Relaxed structures: P63/mmc BaAgSb(0001) on F-43m GaAs(111)A

6 cells of BaAgSb(0001) on 8 of GaAs(111)A, with [01-10] along [10-1]; the film is strained by −4.8% and −4.8% in the plane and +4.6% along its normal. The learned potential PET-MAD placed the film on the substrate, for up to three pairs of terminations. DFT then relaxed up to 6 Å on each side of the interface, with the rest of the substrate held and the rest of the film rigid, and the same atoms of each slab alone.

The strained slab of P63/mmc BaAgSb(0001) alone (30 Ag, 30 Ba and 30 Sb atoms), relaxed in r2SCAN+rVV10:
90
Lattice="7.9899 0 0 0 13.8389 0 0 0 38.4" pbc="T T F"
Ba 4.655 8.498 7.549
Ba 4.646 3.883 7.55
Ba 4.65 13.115 7.55
Sb 3.061 1.579 9.331
Sb 3.059 6.193 9.32
Sb 3.059 10.804 9.315
Ag 1.718 3.885 9.403
Ag 1.716 8.498 9.399
Ag 1.718 13.111 9.402
Ag 5.771 1.582 9.726
Ag 5.769 6.194 9.722
Ag 5.769 10.807 9.721
Sb 7.102 3.889 9.802
Sb 7.102 8.501 9.814
Sb 7.102 13.113 9.807
Ba 0.481 1.582 11.98
Ba 4.372 3.888 11.992
Ba 0.481 6.193 11.98
Ba 4.37 8.501 11.992
Ba 0.482 10.808 11.981
Ba 4.371 13.112 11.992
Ag 3.087 1.582 14.385
Sb 5.751 1.582 14.385
Sb 1.756 3.889 14.385
Ag 7.082 3.889 14.385
Ag 3.087 6.195 14.385
Sb 5.751 6.195 14.385
Sb 1.756 8.502 14.385
Ag 7.082 8.502 14.385
Ag 3.087 10.808 14.385
Sb 5.751 10.808 14.385
Sb 1.756 13.114 14.385
Ag 7.082 13.114 14.385
Ba 0.424 1.582 16.792
Ba 4.419 3.889 16.792
Ba 0.424 6.195 16.792
Ba 4.419 8.502 16.792
Ba 0.424 10.808 16.792
Ba 4.419 13.114 16.792
Sb 3.087 1.582 19.2
Ag 5.751 1.582 19.2
Ag 1.756 3.889 19.2
Sb 7.082 3.889 19.2
Sb 3.087 6.195 19.2
Ag 5.751 6.195 19.2
Ag 1.756 8.502 19.2
Sb 7.082 8.502 19.2
Sb 3.087 10.808 19.2
Ag 5.751 10.808 19.2
Ag 1.756 13.114 19.2
Sb 7.082 13.114 19.2
Ba 0.424 1.582 21.608
Ba 4.419 3.889 21.608
Ba 0.424 6.195 21.608
Ba 4.419 8.502 21.608
Ba 0.424 10.808 21.608
Ba 4.419 13.114 21.608
Ag 3.087 1.582 24.016
Sb 5.751 1.582 24.016
Sb 1.756 3.889 24.016
Ag 7.082 3.889 24.016
Ag 3.087 6.195 24.016
Sb 5.751 6.195 24.016
Sb 1.756 8.502 24.016
Ag 7.082 8.502 24.016
Ag 3.087 10.808 24.016
Sb 5.751 10.808 24.016
Sb 1.756 13.114 24.016
Ag 7.082 13.114 24.016
Ba 0.368 1.58 26.413
Ba 4.48 3.886 26.419
Ba 0.368 6.193 26.413
Ba 4.48 8.499 26.419
Ba 0.368 10.806 26.413
Ba 4.48 13.112 26.419
Sb 3.097 1.584 28.59
Sb 3.097 6.197 28.59
Sb 3.097 10.81 28.59
Ag 1.781 3.89 28.664
Ag 1.781 8.503 28.664
Ag 1.781 13.116 28.664
Ag 5.703 1.571 28.996
Ag 5.703 6.184 28.996
Ag 5.703 10.797 28.996
Sb 7.069 3.88 29.056
Sb 7.069 8.493 29.056
Sb 7.069 13.106 29.056
Ba 0.658 1.578 30.891
Ba 0.658 6.191 30.891
Ba 0.658 10.804 30.891

The interface (30 Ag, 56 As, 30 Ba, 56 Ga and 30 Sb atoms), relaxed in r2SCAN+rVV10:
202
Lattice="7.9899 0 0 0 13.8389 0 0 0 60.48" pbc="T T F"
As 4.051 2.331 6.884
As 7.944 2.33 6.886
As 5.997 5.704 6.881
As 3.949 9.249 6.886
As 0.056 9.25 6.884
As 2.002 12.624 6.881
Ga 0.418 0.232 7.983
Ga 3.59 0.231 7.98
Ga 2.004 2.982 7.98
Ga 5.997 3.459 7.961
Ga 4.413 7.151 7.983
Ga 7.585 7.151 7.98
Ga 5.999 9.901 7.98
Ga 2.002 10.379 7.961
As 2 3.481 10.389
As 5.994 3.458 10.415
As 0.018 6.909 10.393
As 3.98 6.908 10.392
As 1.999 10.378 10.415
As 5.995 10.4 10.389
As 4.013 13.829 10.393
As 7.974 13.827 10.392
Ga 1.998 1.155 11.217
Ga 5.993 1.17 11.213
Ga 4.011 4.605 11.214
Ga 7.975 4.605 11.213
Ga 1.998 8.089 11.213
Ga 5.993 8.075 11.217
Ga 0.016 11.524 11.214
Ga 3.98 11.525 11.213
As 1.998 1.153 13.671
As 5.992 1.153 13.671
As 0 4.613 13.671
As 3.995 4.613 13.671
As 1.998 8.073 13.671
As 5.992 8.073 13.671
As 0 11.532 13.671
As 3.995 11.532 13.671
Ga 0 2.307 14.486
Ga 3.995 2.307 14.486
Ga 1.998 5.766 14.486
Ga 5.992 5.766 14.486
Ga 0 9.226 14.486
Ga 3.995 9.226 14.486
Ga 1.998 12.686 14.486
Ga 5.992 12.686 14.486
As 0 2.307 16.933
As 3.995 2.307 16.933
As 1.998 5.766 16.933
As 5.992 5.766 16.933
As 0 9.226 16.933
As 3.995 9.226 16.933
As 1.998 12.686 16.933
As 5.992 12.686 16.933
Ga 0 0 17.748
Ga 3.995 0 17.748
Ga 1.998 3.46 17.748
Ga 5.992 3.46 17.748
Ga 0 6.919 17.748
Ga 3.995 6.919 17.748
Ga 1.998 10.379 17.748
Ga 5.992 10.379 17.748
As 0 0 20.195
As 3.995 0 20.195
As 1.998 3.46 20.195
As 5.992 3.46 20.195
As 0 6.919 20.195
As 3.995 6.919 20.195
As 1.998 10.379 20.195
As 5.992 10.379 20.195
Ga 1.998 1.153 21.01
Ga 5.992 1.153 21.01
Ga 0 4.613 21.01
Ga 3.995 4.613 21.01
Ga 1.998 8.073 21.01
Ga 5.992 8.073 21.01
Ga 0 11.532 21.01
Ga 3.995 11.532 21.01
As 1.998 1.153 23.456
As 5.992 1.153 23.456
As 0 4.613 23.456
As 3.995 4.613 23.456
As 1.998 8.073 23.456
As 5.992 8.073 23.456
As 0 11.532 23.456
As 3.995 11.532 23.456
Ga 0.014 2.307 24.249
Ga 5.997 12.69 24.197
Ga 3.986 2.32 24.254
Ga 1.991 5.768 24.263
Ga 4.006 9.222 24.271
Ga 7.985 9.219 24.299
Ga 1.978 12.703 24.307
Ga 5.999 5.753 24.413
As 0.491 2.536 26.573
As 6.042 12.666 26.64
As 3.89 2.453 26.691
As 2.006 5.363 26.652
Ga 3.996 0.096 26.757
As 4.189 9.25 26.764
As 7.956 9.189 26.799
As 1.859 12.756 26.903
As 6.003 5.688 27.061
Ga 2.062 10.329 27.081
Ga 6.237 3.087 27.251
Ga 3.723 6.864 27.36
Ga 7.713 0.435 27.452
Ga 0.251 6.806 27.498
Ga 6.187 10.568 28.011
As 6.589 1.643 29.384
As 2.123 6.668 29.529
Ba 4 3.886 29.708
Ga 0.561 3.036 29.981
Ba 4.612 12.953 29.975
Ba 4.843 8.51 30.05
Ag 1.558 8.55 31.41
Ag 5.741 1.575 32.02
Ag 1.672 13.058 32.035
Ag 1.654 3.883 32.213
Sb 2.946 6.278 32.208
Sb 3.034 10.721 32.169
Sb 3.034 1.539 32.255
Ag 5.636 6.214 32.282
Sb 6.974 3.94 32.45
Ag 5.753 10.766 32.379
Sb 7.126 8.448 32.605
Sb 7.051 13.1 32.57
Ba 0.386 1.574 34.682
Ba 4.332 3.811 34.663
Ba 0.409 6.167 34.739
Ba 4.358 8.528 34.715
Ba 0.483 10.786 34.671
Ba 4.343 13.108 34.665
Ag 3.043 1.568 37.116
Sb 5.706 1.568 37.116
Sb 1.711 3.875 37.116
Ag 7.038 3.875 37.116
Ag 3.043 6.181 37.116
Sb 5.706 6.181 37.116
Sb 1.711 8.488 37.116
Ag 7.038 8.488 37.116
Ag 3.043 10.794 37.116
Sb 5.706 10.794 37.116
Sb 1.711 13.101 37.116
Ag 7.038 13.101 37.116
Ba 0.38 1.568 39.524
Ba 4.375 3.875 39.524
Ba 0.38 6.181 39.524
Ba 4.375 8.488 39.524
Ba 0.38 10.794 39.524
Ba 4.375 13.101 39.524
Sb 3.043 1.568 41.931
Ag 5.706 1.568 41.931
Ag 1.711 3.875 41.931
Sb 7.038 3.875 41.931
Sb 3.043 6.181 41.931
Ag 5.706 6.181 41.931
Ag 1.711 8.488 41.931
Sb 7.038 8.488 41.931
Sb 3.043 10.794 41.931
Ag 5.706 10.794 41.931
Ag 1.711 13.101 41.931
Sb 7.038 13.101 41.931
Ba 0.38 1.568 44.339
Ba 4.375 3.875 44.339
Ba 0.38 6.181 44.339
Ba 4.375 8.488 44.339
Ba 0.38 10.794 44.339
Ba 4.375 13.101 44.339
Ag 3.043 1.568 46.747
Sb 5.706 1.568 46.747
Sb 1.711 3.875 46.747
Ag 7.038 3.875 46.747
Ag 3.043 6.181 46.747
Sb 5.706 6.181 46.747
Sb 1.711 8.488 46.747
Ag 7.038 8.488 46.747
Ag 3.043 10.794 46.747
Sb 5.706 10.794 46.747
Sb 1.711 13.101 46.747
Ag 7.038 13.101 46.747
Ba 0.323 1.566 49.144
Ba 0.323 6.179 49.144
Ba 0.323 10.792 49.144
Ba 4.435 3.873 49.15
Ba 4.435 8.486 49.15
Ba 4.435 13.099 49.15
Sb 3.052 1.57 51.321
Sb 3.052 6.183 51.321
Sb 3.052 10.796 51.321
Ag 1.736 3.876 51.396
Ag 1.736 8.489 51.396
Ag 1.736 13.102 51.396
Ag 5.659 1.557 51.727
Ag 5.659 6.17 51.727
Ag 5.659 10.783 51.727
Sb 7.024 3.867 51.787
Sb 7.024 8.48 51.787
Sb 7.024 13.092 51.787
Ba 0.613 1.564 53.623
Ba 0.613 6.177 53.623
Ba 0.613 10.79 53.623
